Relaxed structures from a DFT study of these cases:
- an O vacancy with added 2 H near the interface of amorphous Al2O3 on bixbyite In2O3(001)
- an O vacancy near the interface of amorphous Al2O3 on bixbyite In2O3(001)

They can include metastable forms and reference structures, such as a clean host or a free molecule. Learned potentials proposed many of the starting structures, and made any amorphous part.

A periodic cell (Al44H2In48O137, charge +1, net moment 1 μB), relaxed in HSE06:
231
Lattice="10.1571 0 0 0 10.1571 0 0 0 26.5713" pbc="T T T"
O 6.44 3.988 0.169
O 1.957 4.501 0.263
O 3.87 9.496 0.349
In 2.686 7.782 0.912
In 0.079 4.973 1.033
In 0.21 9.834 1.039
In 7.875 2.692 1.089
In 7.595 7.761 1.108
In 5.293 0.585 1.222
In 2.71 2.786 1.234
In 5.346 5.428 1.246
O 9.314 1.239 2.079
O 1.185 6.42 2.133
O 6.307 9.1 2.105
O 4.196 4.051 2.275
O 3.999 6.795 2.301
O 1.709 9.162 2.393
O 8.763 4.128 2.461
O 6.788 6.349 2.507
O 9.061 8.662 2.451
O 3.673 1.339 2.552
O 6.504 1.74 2.614
O 1.401 3.611 2.707
In 7.822 0.128 3.281
In 2.656 5.244 3.276
In 9.975 2.65 3.643
In 0.474 7.765 3.603
In 5.499 7.782 3.613
In 4.929 2.662 3.755
In 2.658 0.132 3.957
In 7.812 5.227 4
O 1.328 1.661 4.814
O 6.457 3.697 4.809
O 9.128 6.796 4.796
O 3.996 8.712 4.756
O 6.761 9.227 4.82
O 8.74 1.246 4.859
O 1.774 6.347 4.858
O 3.675 4.108 4.99
O 6.332 6.474 5.207
O 1.235 9.087 5.197
O 4.092 1.327 5.283
O 9.206 4.009 5.259
In 0.24 5.53 6.112
In 7.756 7.857 6.112
In 0.137 0.461 6.211
In 2.641 2.647 6.165
In 7.756 2.65 6.197
In 5.238 4.959 6.155
In 2.655 7.776 6.197
In 5.208 9.951 6.204
H 7.936 5.412 6.95
O 6.323 1.359 7.189
O 1.378 4.051 7.213
O 4.02 6.311 7.245
O 9.172 9.042 7.206
O 8.531 6.067 7.36
O 6.713 4.162 7.54
O 1.719 1.279 7.577
O 9.109 1.699 7.627
O 1.192 6.822 7.617
O 6.405 8.732 7.602
O 3.627 9.147 7.55
H 4.08 3.441 7.739
In 7.729 0.159 8.42
In 2.533 5.372 8.511
In 0.486 2.686 8.77
In 5.559 2.678 8.786
In 4.861 7.788 8.767
In 9.992 7.888 8.84
In 2.689 0.175 9.113
In 7.711 5.213 9.227
O 6.775 1.292 9.944
O 3.999 1.754 9.925
O 9.094 3.658 9.875
O 6.4 6.821 9.858
O 1.361 8.794 9.927
O 1.685 4.135 9.975
O 3.608 6.422 9.983
O 8.724 9.249 9.959
O 9.191 6.452 10.231
O 6.315 4.039 10.32
O 4.099 9.172 10.318
O 1.248 1.38 10.356
In 7.775 2.697 11.312
In 0.125 4.893 11.32
In 5.221 5.615 11.323
In 7.708 7.824 11.302
In 5.18 0.546 11.356
In 2.668 2.687 11.374
In 2.7 7.864 11.358
In 0.127 10.037 11.356
O 4.106 4.051 12.175
O 6.281 9.151 12.244
O 1.216 6.448 12.343
O 9.163 1.387 12.404
O 6.403 1.819 12.647
O 8.733 4.144 12.623
O 6.801 6.373 12.594
O 9.092 8.78 12.639
O 1.33 3.663 12.743
O 4.023 6.88 12.707
O 1.676 9.213 12.684
O 3.614 1.314 12.845
In 2.708 5.279 13.401
In 7.659 0.137 13.463
In 0.383 7.753 13.818
In 4.907 2.734 13.888
In 9.986 2.739 13.94
In 5.51 7.748 13.962
In 7.86 5.316 14.16
In 2.558 0.071 14.316
O 3.79 4.237 14.811
O 8.903 6.99 14.863
O 6.98 8.951 14.893
O 4.163 9.052 14.995
O 1.048 1.416 15.084
O 6.708 3.57 15.095
O 8.668 1.129 15.211
O 5.799 1.239 15.211
O 6.1 6.131 15.244
O 9.334 4.176 15.326
O 2.132 6.286 15.252
O 1.096 8.91 15.442
Al 7.243 2.003 15.803
Al 8.002 8.071 15.964
Al 4.777 0.134 16.1
Al 10.134 0.175 16.105
O 3.334 1.161 16.242
Al 6.031 4.741 16.272
Al 3.046 4.92 16.293
O 1.586 3.865 16.417
Al 1.913 2.09 16.733
Al 0.042 4.769 16.727
Al 1.667 7.284 16.686
O 9.136 9.061 16.93
O 4.625 4.094 17.117
O 0.1 6.5 17.193
O 7.465 4.874 17.401
O 7.059 7.595 17.363
O 0.638 1.071 17.536
O 7.296 2.061 17.565
O 2.845 6.113 17.642
O 5.571 9.894 17.593
O 1.462 8.491 18.029
O 9.761 3.931 18.318
Al 7.998 3.468 18.425
Al 7.593 6.319 18.412
Al 9.863 8.138 18.369
O 2.454 2.776 18.462
Al 4.173 3.204 18.564
Al 5.856 8.293 18.587
Al 6.508 0.813 18.726
O 4.143 7.988 18.978
Al 0.763 0.702 19.276
O 5.01 1.815 19.38
Al 1.098 3.585 19.353
Al 3.365 6.22 19.399
O 6.213 6.595 19.408
Al 2.601 8.709 19.356
O 8.905 6.953 19.452
O 6.822 9.408 19.6
O 9.745 9.536 19.61
O 6.933 3.91 19.727
O 4.292 4.568 19.656
O 2.462 0.261 19.765
O 7.718 1.448 20.043
O 0.304 2.191 20.165
O 1.887 4.871 20.256
O 2.117 7.319 20.305
Al 5.945 5.314 20.6
Al 8.241 9.834 20.657
Al 3.933 1.019 20.773
Al 6.489 2.569 20.918
O 4.289 6.26 21.215
Al 8.571 6.783 21.256
Al 3.69 4.247 21.416
O 3.102 2.482 21.508
Al 9.262 2.265 21.556
Al 1.67 6.161 21.637
O 5.533 1.23 21.732
O 7.312 5.678 21.738
O 5.45 3.948 21.79
O 7.902 8.372 21.793
O 3.743 9.499 21.776
O 9.18 0.536 22.013
O 10.06 6.117 21.998
O 7.76 2.946 22.108
Al 3.99 7.72 22.188
O 0.149 3.387 22.498
O 2.496 4.675 22.695
Al 1.829 2.861 22.806
O 1.502 0.978 22.946
O 2.407 7.348 22.862
Al 6.946 4.242 23.078
Al 2.944 0.004 23.202
Al 6.942 8.307 23.327
Al 0.017 0.084 23.394
Al 9.97 4.955 23.392
Al 5.733 1.199 23.474
O 5.226 7.735 23.481
O 0.126 8.58 23.95
O 6.901 10.03 23.971
O 4.115 0.929 24.128
O 6.168 2.735 24.17
O 8.442 4.691 24.159
O 6.131 5.388 24.176
O 7.955 7.405 24.427
Al 1.767 7.71 24.53
O 1.659 3.154 24.591
O 0.866 5.875 24.562
O 2.504 9.359 24.656
O 9.5 1.057 24.777
Al 4.838 6.365 24.883
Al 2.328 4.862 25.14
Al 7.506 5.832 25.225
O 4.11 4.601 25.306
Al 7.932 0.355 25.359
Al 9.462 7.789 25.38
O 3.147 6.827 25.455
Al 0.475 2.256 25.564
Al 5.265 3.281 25.568
Al 3.229 0.485 25.742
O 6.036 6.728 26.285
O 0.884 8.083 26.324
O 8.622 9.156 26.3
O 4.218 2.02 26.436
O 1.594 1.181 26.529
O 6.959 1.162 26.518
O 9.592 3.227 26.549
O 8.798 6.352 26.524
